Relaxed crystal structures

Sm2Ir2Cu (Immm), relaxed in r2SCAN:
{"group": "Immm", "cell": {"a": 4.21, "b": 5.731, "c": 8.348}, "sites": [["Sm", "4i", 0, 0, 0.2989], ["Ir", "4g", 0, 0.2626, 0], ["Cu", "2b", 0, 0.5, 0.5]]}

SmCuIn2 (I4/mmm), relaxed in r2SCAN:
{"group": "I4/mmm", "cell": {"a": 4.641, "c": 16.35}, "sites": [["Sm", "4e", 0, 0, 0.1385], ["Cu", "4d", 0, 0.5, 0.25], ["In", "4c", 0, 0.5, 0], ["In", "4e", 0, 0, 0.3456]]}

SmCuIn2 (Cmcm), relaxed in r2SCAN:
{"group": "Cmcm", "cell": {"a": 4.462, "b": 10.871, "c": 7.252}, "sites": [["Sm", "4c", 0, 0.427, 0.25], ["Cu", "4c", 0, 0.7088, 0.25], ["In", "8f", 0, 0.1392, 0.0489]]}

Sm3Mg4Ga4 (Immm), relaxed in r2SCAN:
{"group": "Immm", "cell": {"a": 4.513, "b": 7.277, "c": 15.029}, "sites": [["Sm", "2a", 0, 0, 0], ["Sm", "4j", 0.5, 0, 0.3804], ["Mg", "8l", 0, 0.3032, 0.3281], ["Ga", "4h", 0, 0.1824, 0.5], ["Ga", "4i", 0, 0, 0.2166]]}

Sm5Ir2Tl (I4/mcm), relaxed in r2SCAN:
{"group": "I4/mcm", "cell": {"a": 7.915, "c": 13.769}, "sites": [["Sm", "4c", 0, 0, 0], ["Sm", "16l", 0.1604, 0.6604, 0.132], ["Ir", "8h", 0.3607, 0.8607, 0], ["Tl", "4a", 0, 0, 0.25]]}

Sm5Ir2Tl (I4/mcm), no spin, relaxed in r2SCAN:
{"group": "I4/mcm", "cell": {"a": 7.898, "c": 13.879}, "sites": [["Sm", "4c", 0, 0, 0], ["Sm", "16l", 0.162, 0.662, 0.1312], ["Ir", "8h", 0.3621, 0.8621, 0], ["Tl", "4a", 0, 0, 0.25]]}

Sm5Ir2Bi (I4/mcm), relaxed in r2SCAN:
{"group": "I4/mcm", "cell": {"a": 7.963, "c": 13.757}, "sites": [["Sm", "4c", 0, 0, 0], ["Sm", "16l", 0.1567, 0.6567, 0.1314], ["Ir", "8h", 0.3588, 0.8588, 0], ["Bi", "4a", 0, 0, 0.25]]}

Sm3Mg4Ge4 (Immm), no spin, relaxed in r2SCAN:
{"group": "Immm", "cell": {"a": 4.183, "b": 8.07, "c": 14.575}, "sites": [["Sm", "2a", 0, 0, 0], ["Sm", "4j", 0.5, 0, 0.3918], ["Mg", "8l", 0, 0.3106, 0.3252], ["Ge", "4h", 0, 0.2211, 0.5], ["Ge", "4i", 0, 0, 0.2323]]}
